Relaxed surfaces of GaLiCsRbAs2 (Pbcm)

Miller indices refer to the conventional cell with roughly a = 15.7 Å, b = 6.3 Å, c = 6.3 Å. A slab's termination, or an adsorbate's site, needn't be the most stable one. Unless it was free, the lattice is the bulk crystal's, which may come from another functional.

A (100) slab (8 As, 4 Cs, 4 Ga, 4 Li and 4 Rb atoms), relaxed in r2SCAN+rVV10:
24
Lattice="6.3055 0 0 0 6.3028 0 0 0 29.603" pbc="T T F"
Cs 4.729 0.094 7.883
Cs 1.576 3.057 7.883
As 4.729 3.305 9.499
As 1.576 6.15 9.499
Li 0 1.576 10.853
Li 3.153 1.576 10.853
Ga 0 4.727 10.865
Ga 3.153 4.727 10.865
As 1.576 3.304 12.236
As 4.729 6.15 12.236
Rb 1.576 0.113 13.588
Rb 4.729 3.038 13.588
Rb 1.576 3.265 16.015
Rb 4.729 6.19 16.015
As 1.576 0.153 17.367
As 4.729 2.998 17.367
Ga 0 1.576 18.738
Ga 3.153 1.576 18.738
Li 0 4.727 18.75
Li 3.153 4.727 18.75
As 4.729 0.153 20.104
As 1.576 2.998 20.104
Cs 4.729 3.246 21.72
Cs 1.576 6.208 21.72

A (100) slab (8 As, 4 Cs, 4 Ga, 4 Li and 4 Rb atoms), relaxed in r2SCAN+rVV10:
24
Lattice="6.3055 0 0 0 6.3028 0 0 0 29.7041" pbc="T T F"
Rb 1.576 3.225 7.882
Rb 4.729 6.229 7.882
As 1.576 0.143 9.266
As 4.729 3.008 9.266
Ga 0 1.576 10.631
Ga 3.153 1.576 10.631
Li 0 4.727 10.64
Li 3.153 4.727 10.64
As 4.729 0.16 12.002
As 1.576 2.992 12.002
Cs 4.729 3.275 13.582
Cs 1.576 6.179 13.582
Cs 4.729 0.123 16.122
Cs 1.576 3.028 16.122
As 4.729 3.311 17.702
As 1.576 6.143 17.702
Li 0 1.576 19.064
Li 3.153 1.576 19.064
Ga 0 4.727 19.073
Ga 3.153 4.727 19.073
As 1.576 3.295 20.438
As 4.729 6.159 20.438
Rb 1.576 0.074 21.822
Rb 4.729 3.078 21.822

A (100) slab (16 As, 8 Cs, 8 Ga, 8 Li and 8 Rb atoms), relaxed in r2SCAN+rVV10 with the first 24 atoms held:
48
Lattice="6.3055 0 0 0 6.3028 0 0 0 45.225" pbc="T T F"
Rb 1.576 3.271 15.95
Rb 4.729 6.183 15.95
As 1.576 0.146 17.247
As 4.729 3.005 17.247
Ga 0 1.576 18.584
Ga 3.153 1.576 18.584
Li 0 4.727 18.591
Li 3.153 4.727 18.591
As 4.729 0.152 19.924
As 1.576 3 19.924
Cs 4.729 3.28 21.413
Cs 1.576 6.174 21.413
Cs 4.729 0.129 23.812
Cs 1.576 3.022 23.812
As 4.729 3.303 25.301
As 1.576 6.151 25.301
Li 0 1.576 26.634
Li 3.153 1.576 26.634
Ga 0 4.727 26.641
Ga 3.153 4.727 26.641
As 1.576 3.297 27.978
As 4.729 6.157 27.978
Rb 1.576 0.12 29.275
Rb 4.729 3.032 29.275
Cs 4.729 0.093 7.802
Cs 1.576 3.058 7.802
As 4.729 3.304 9.418
As 1.576 6.15 9.418
Li 0 1.576 10.771
Li 3.153 1.576 10.771
Ga 0 4.727 10.782
Ga 3.153 4.727 10.782
As 1.576 3.304 12.156
As 4.729 6.15 12.156
Rb 1.576 0.114 13.498
Rb 4.729 3.038 13.498
Rb 1.576 3.265 31.727
Rb 4.729 6.189 31.727
As 1.576 0.153 33.07
As 4.729 2.999 33.07
Ga 0 1.576 34.443
Ga 3.153 1.576 34.443
Li 0 4.727 34.454
Li 3.153 4.727 34.454
As 4.729 0.153 35.807
As 1.576 2.999 35.807
Cs 4.729 3.245 37.424
Cs 1.576 6.209 37.424
